Relaxed structures: P6/mmm SrAg5(10-10) on I41/a BaMoO4(101)

3 cells of SrAg5(10-10) on 2 of BaMoO4(101), with [1-210] along [010]; the film is strained by +1.2% and −1.9% in the plane and +0.4% along its normal. The learned potential PET-MAD placed the film on the substrate, for up to three pairs of terminations. DFT then relaxed up to 6 Å on each side of the interface, with the rest of the substrate held and the rest of the film rigid, and the same atoms of each slab alone.

The interface (45 Ag, 16 Ba, 16 Mo, 64 O and 9 Sr atoms), relaxed in r2SCAN+rVV10:
150
Lattice="5.5882 0 0 0 13.807 0 0 0 48" pbc="T T F"
O 1.74 6.778 6.783
O 4.534 13.681 6.783
Ba 2.875 1.938 6.906
Ba 0.081 8.841 6.906
O 3.39 4.451 7.082
O 0.596 11.354 7.082
O 0.619 3.23 7.653
O 3.413 10.133 7.653
Mo 2.848 5.932 7.856
Mo 0.053 12.836 7.856
O 1.462 0.104 8.117
O 4.256 7.007 8.117
O 4.243 1.824 9.104
O 1.449 8.728 9.104
Mo 0 2.98 9.273
Mo 2.795 9.883 9.273
O 2.1 5.572 9.433
O 4.894 12.476 9.433
O 4.93 4.432 10.048
O 2.136 11.335 10.048
O 1.326 2.365 10.28
O 4.12 9.268 10.28
Ba 2.799 0.085 10.546
Ba 0.005 6.988 10.546
Ba 2.794 4.136 11.818
Ba 0 11.039 11.818
O 4.29 1.877 12.061
O 1.496 8.78 12.061
O 3.486 6.719 12.31
O 0.692 13.623 12.31
O 0.692 5.648 12.784
O 3.486 12.552 12.784
Mo 0 1.249 13.096
Mo 2.794 8.153 13.096
O 1.299 2.437 13.327
O 4.093 9.34 13.327
O 4.29 4.079 14.142
O 1.496 10.982 14.142
Mo 0 5.266 14.373
Mo 2.794 12.17 14.373
O 4.896 0.867 14.685
O 2.102 7.771 14.685
O 4.896 6.7 15.159
O 2.102 13.603 15.159
O 1.299 4.639 15.408
O 4.093 11.542 15.408
Ba 2.794 2.38 15.651
Ba 0 9.284 15.651
Ba 2.794 6.397 16.928
Ba 0 13.301 16.928
O 4.29 4.138 17.171
O 1.496 11.042 17.171
O 0.692 2.078 17.42
O 3.486 8.981 17.42
O 3.486 1.007 17.894
O 0.692 7.91 17.894
Mo 0 3.511 18.206
Mo 2.794 10.414 18.206
O 1.299 4.699 18.437
O 4.093 11.602 18.437
O 4.29 6.34 19.252
O 1.496 13.244 19.252
Mo 2.794 0.625 19.483
Mo 0 7.528 19.483
O 4.896 3.129 19.795
O 2.102 10.032 19.795
O 2.102 2.058 20.269
O 4.896 8.961 20.269
O 1.299 6.901 20.518
O 4.093 13.804 20.518
Ba 2.794 4.642 20.761
Ba 0 11.545 20.761
Ba 2.828 8.672 21.982
Ba 5.555 1.78 22.067
O 0.668 4.396 22.42
O 3.464 11.208 22.447
O 4.032 6.292 22.504
O 1.311 13.231 22.678
O 0.771 10.191 23.04
Mo 5.574 5.801 23.273
O 1.226 7.083 23.371
Mo 2.785 12.534 23.408
O 3.574 3.027 23.508
O 4.023 13.792 23.484
O 4.411 8.509 24.405
O 1.099 2.078 24.524
Mo 0.159 9.664 24.622
O 5.223 5.43 24.936
Mo 2.699 2.672 25
O 2.384 12.116 25.101
Ba 2.802 6.716 25.418
O 5.018 11.031 25.482
Ba 0.086 13.655 25.53
O 1.538 9.08 25.613
O 3.435 1.396 26.026
O 2.569 4.151 25.995
Sr 3.005 10.458 27.112
Ag 5.442 7.286 28.211
Ag 0.225 2.664 28.338
Sr 3.001 0.603 28.383
Sr 2.981 4.719 28.396
Ag 0.215 12.053 28.377
Ag 0.137 9.63 29.746
Ag 0.184 5.048 29.904
Ag 0.185 0.445 30.003
Ag 1.584 7.348 30.582
Ag 4.337 11.927 30.718
Ag 1.567 2.755 30.778
Ag 4.36 2.757 30.764
Ag 4.381 7.337 30.753
Ag 1.558 11.906 30.754
Ag 2.954 9.62 31.4
Ag 2.954 0.427 31.576
Ag 2.945 5.068 31.576
Sr 0.158 0.44 33.178
Ag 2.951 2.741 33.178
Sr 0.158 5.042 33.178
Ag 2.951 7.343 33.178
Sr 0.158 9.644 33.178
Ag 2.951 11.945 33.178
Ag 2.951 0.439 34.83
Ag 2.951 5.042 34.83
Ag 2.951 9.644 34.83
Ag 1.554 2.741 35.654
Ag 4.348 2.742 35.656
Ag 1.554 7.343 35.654
Ag 4.348 7.344 35.656
Ag 1.554 11.946 35.654
Ag 4.348 11.947 35.656
Ag 0.157 0.439 36.48
Ag 0.157 5.041 36.48
Ag 0.157 9.644 36.48
Sr 2.954 0.438 38.103
Ag 0.158 2.741 38.105
Sr 2.954 5.041 38.103
Ag 0.158 7.344 38.105
Sr 2.954 9.643 38.103
Ag 0.158 11.946 38.105
Ag 0.158 0.442 39.873
Ag 0.158 5.044 39.873
Ag 0.158 9.647 39.873
Ag 1.585 2.744 40.504
Ag 4.318 2.744 40.506
Ag 1.585 7.346 40.504
Ag 4.318 7.346 40.506
Ag 1.585 11.948 40.504
Ag 4.318 11.949 40.506
Ag 2.95 0.442 41.22
Ag 2.95 5.045 41.22
Ag 2.95 9.647 41.22

The strained slab of P6/mmm SrAg5(10-10) alone (45 Ag and 9 Sr atoms), relaxed in r2SCAN+rVV10:
54
Lattice="5.5882 0 0 0 13.807 0 0 0 26.88" pbc="T T F"
Sr 2.96 0.46 7.007
Ag 0.148 2.753 6.972
Sr 2.967 5.06 7.006
Ag 0.144 7.355 6.971
Sr 2.964 9.666 7.007
Ag 0.155 11.958 6.973
Ag 0.162 0.449 8.618
Ag 0.171 5.051 8.618
Ag 0.167 9.654 8.617
Ag 1.568 2.747 9.397
Ag 4.348 2.753 9.405
Ag 1.574 7.353 9.389
Ag 4.354 7.354 9.409
Ag 1.565 11.956 9.4
Ag 4.346 11.953 9.4
Ag 2.959 0.448 10.237
Ag 2.954 5.051 10.236
Ag 2.956 9.653 10.236
Sr 0.164 0.449 11.867
Ag 2.958 2.749 11.867
Sr 0.164 5.051 11.867
Ag 2.958 7.352 11.867
Sr 0.164 9.653 11.867
Ag 2.958 11.954 11.867
Ag 2.958 0.448 13.519
Ag 2.958 5.051 13.519
Ag 2.958 9.653 13.519
Ag 1.56 2.75 14.343
Ag 4.354 2.751 14.345
Ag 1.56 7.352 14.343
Ag 4.354 7.353 14.345
Ag 1.56 11.955 14.343
Ag 4.354 11.956 14.345
Ag 0.163 0.448 15.168
Ag 0.163 5.05 15.168
Ag 0.163 9.653 15.168
Sr 2.96 0.447 16.792
Ag 0.164 2.75 16.794
Sr 2.96 5.05 16.792
Ag 0.164 7.353 16.794
Sr 2.96 9.652 16.792
Ag 0.164 11.955 16.794
Ag 0.164 0.451 18.562
Ag 0.164 5.053 18.562
Ag 0.164 9.656 18.562
Ag 1.592 2.753 19.193
Ag 4.324 2.753 19.195
Ag 1.592 7.355 19.193
Ag 4.324 7.355 19.195
Ag 1.592 11.957 19.193
Ag 4.324 11.958 19.195
Ag 2.956 0.451 19.909
Ag 2.956 5.054 19.909
Ag 2.956 9.656 19.909

The interface (45 Ag, 16 Ba, 16 Mo, 64 O and 9 Sr atoms), relaxed in r2SCAN+rVV10:
150
Lattice="5.5882 0 0 0 13.807 0 0 0 48" pbc="T T F"
O 1.74 6.778 6.889
O 4.534 13.681 6.889
Ba 2.875 1.938 7.013
Ba 0.081 8.841 7.013
O 3.39 4.451 7.188
O 0.596 11.354 7.188
O 0.619 3.23 7.76
O 3.413 10.133 7.76
Mo 2.848 5.932 7.962
Mo 0.053 12.836 7.962
O 1.462 0.104 8.224
O 4.256 7.007 8.224
O 4.243 1.824 9.211
O 1.449 8.728 9.211
Mo 0 2.98 9.38
Mo 2.795 9.883 9.38
O 2.1 5.572 9.54
O 4.894 12.476 9.54
O 4.93 4.432 10.155
O 2.136 11.335 10.155
O 1.326 2.365 10.387
O 4.12 9.268 10.387
Ba 2.799 0.085 10.653
Ba 0.005 6.988 10.653
Ba 2.794 4.136 11.925
Ba 0 11.039 11.925
O 4.29 1.877 12.168
O 1.496 8.78 12.168
O 3.486 6.719 12.416
O 0.692 13.623 12.416
O 0.692 5.648 12.89
O 3.486 12.552 12.89
Mo 0 1.249 13.202
Mo 2.794 8.153 13.202
O 1.299 2.437 13.433
O 4.093 9.34 13.433
O 4.29 4.079 14.249
O 1.496 10.982 14.249
Mo 0 5.266 14.48
Mo 2.794 12.17 14.48
O 4.896 0.867 14.791
O 2.102 7.771 14.791
O 4.896 6.7 15.266
O 2.102 13.603 15.266
O 1.299 4.639 15.514
O 4.093 11.542 15.514
Ba 2.794 2.38 15.757
Ba 0 9.284 15.757
Ba 2.794 6.397 17.035
Ba 0 13.301 17.035
O 4.29 4.138 17.278
O 1.496 11.042 17.278
O 0.692 2.078 17.526
O 3.486 8.981 17.526
O 3.486 1.007 18
O 0.692 7.91 18
Mo 0 3.511 18.312
Mo 2.794 10.414 18.312
O 1.299 4.699 18.543
O 4.093 11.602 18.543
O 4.29 6.34 19.359
O 1.496 13.244 19.359
Mo 2.794 0.625 19.59
Mo 0 7.528 19.59
O 4.896 3.129 19.901
O 2.102 10.032 19.901
O 2.102 2.058 20.376
O 4.896 8.961 20.376
O 1.299 6.901 20.624
O 4.093 13.804 20.624
Ba 2.794 4.642 20.867
Ba 0 11.545 20.867
Ba 0.022 1.815 22.143
Ba 2.785 8.677 22.153
O 4.192 6.377 22.429
O 1.401 13.275 22.466
O 3.477 11.243 22.578
O 0.697 4.373 22.668
O 3.559 3.303 23.225
O 0.697 10.075 23.278
Mo 5.545 5.798 23.428
Mo 2.812 12.682 23.376
O 4.111 0.081 23.51
O 1.236 7.023 23.587
O 1.5 1.718 24.474
O 4.135 8.604 24.555
Mo 2.854 2.831 24.791
Mo 5.533 9.67 24.836
O 2.291 12.353 25.009
O 4.974 5.517 25.061
O 4.976 11.153 25.631
Ba 0.065 13.661 25.614
O 2.24 4.219 25.664
O 4.061 2.012 25.803
Ba 2.634 6.77 25.802
O 1.06 8.884 25.955
Ag 4.722 11.23 28.017
Ag 4.734 2.045 28.078
Ag 4.941 6.614 28.184
Ag 0.663 8.963 28.64
Ag 0.62 4.288 28.758
Ag 3.453 4.359 28.828
Ag 3.377 13.528 28.816
Ag 3.504 8.9 28.866
Ag 0.495 13.527 28.963
Ag 1.986 2.018 29.447
Ag 2.004 11.226 29.428
Ag 2.005 6.633 29.482
Sr 4.789 2.05 31.196
Ag 1.995 4.318 31.203
Sr 4.794 6.629 31.228
Ag 1.956 8.939 31.183
Sr 4.792 11.2 31.171
Ag 2.022 13.525 31.237
Ag 1.995 2.024 32.839
Ag 1.995 6.626 32.839
Ag 1.995 11.229 32.839
Ag 0.598 4.326 33.663
Ag 3.391 4.327 33.665
Ag 0.598 8.928 33.663
Ag 3.391 8.929 33.665
Ag 0.598 13.53 33.663
Ag 3.391 13.531 33.665
Ag 4.789 2.024 34.489
Ag 4.789 6.626 34.489
Ag 4.789 11.228 34.489
Sr 1.995 2.024 36.141
Ag 4.789 4.325 36.141
Sr 1.995 6.627 36.141
Ag 4.789 8.928 36.141
Sr 1.995 11.229 36.141
Ag 4.789 13.53 36.141
Ag 4.785 2.024 37.771
Ag 4.785 6.627 37.771
Ag 4.785 11.229 37.771
Ag 0.587 4.326 38.608
Ag 3.393 4.326 38.602
Ag 0.587 8.929 38.608
Ag 3.393 8.928 38.602
Ag 0.587 13.531 38.608
Ag 3.393 13.531 38.602
Ag 1.995 2.024 39.391
Ag 1.995 6.626 39.391
Ag 1.995 11.228 39.391
Sr 4.792 2.029 41.004
Ag 1.986 4.328 41.031
Sr 4.792 6.631 41.004
Ag 1.986 8.93 41.031
Sr 4.792 11.234 41.004
Ag 1.986 13.533 41.031

The strained slab of P6/mmm SrAg5(10-10) alone (45 Ag and 9 Sr atoms), relaxed in r2SCAN+rVV10:
54
Lattice="5.5882 0 0 0 13.807 0 0 0 26.88" pbc="T T F"
Ag 4.778 2.018 6.999
Ag 4.78 6.621 6.999
Ag 4.778 11.224 6.999
Ag 0.556 4.319 7.697
Ag 3.413 4.32 7.697
Ag 0.556 8.923 7.697
Ag 3.413 8.922 7.697
Ag 0.555 13.524 7.699
Ag 3.412 13.524 7.695
Ag 1.985 2.018 8.317
Ag 1.984 6.62 8.314
Ag 1.985 11.223 8.318
Sr 4.78 2.014 10.082
Ag 1.986 4.319 10.085
Sr 4.78 6.616 10.082
Ag 1.985 8.92 10.085
Sr 4.78 11.218 10.082
Ag 1.986 13.523 10.085
Ag 1.986 2.017 11.717
Ag 1.986 6.619 11.717
Ag 1.986 11.222 11.717
Ag 0.589 4.319 12.54
Ag 3.382 4.32 12.543
Ag 0.589 8.921 12.54
Ag 3.382 8.922 12.543
Ag 0.589 13.523 12.54
Ag 3.382 13.524 12.543
Ag 4.78 2.017 13.366
Ag 4.78 6.619 13.366
Ag 4.78 11.221 13.366
Sr 1.986 2.017 15.018
Ag 4.78 4.318 15.018
Sr 1.986 6.62 15.018
Ag 4.78 8.921 15.018
Sr 1.986 11.222 15.018
Ag 4.78 13.523 15.018
Ag 4.776 2.017 16.649
Ag 4.776 6.619 16.649
Ag 4.776 11.222 16.649
Ag 0.577 4.319 17.485
Ag 3.384 4.319 17.48
Ag 0.577 8.921 17.485
Ag 3.384 8.921 17.48
Ag 0.577 13.524 17.485
Ag 3.384 13.524 17.48
Ag 1.986 2.017 18.269
Ag 1.986 6.619 18.269
Ag 1.986 11.221 18.269
Sr 4.783 2.022 19.882
Ag 1.977 4.321 19.909
Sr 4.783 6.624 19.882
Ag 1.977 8.923 19.909
Sr 4.783 11.227 19.882
Ag 1.977 13.526 19.909
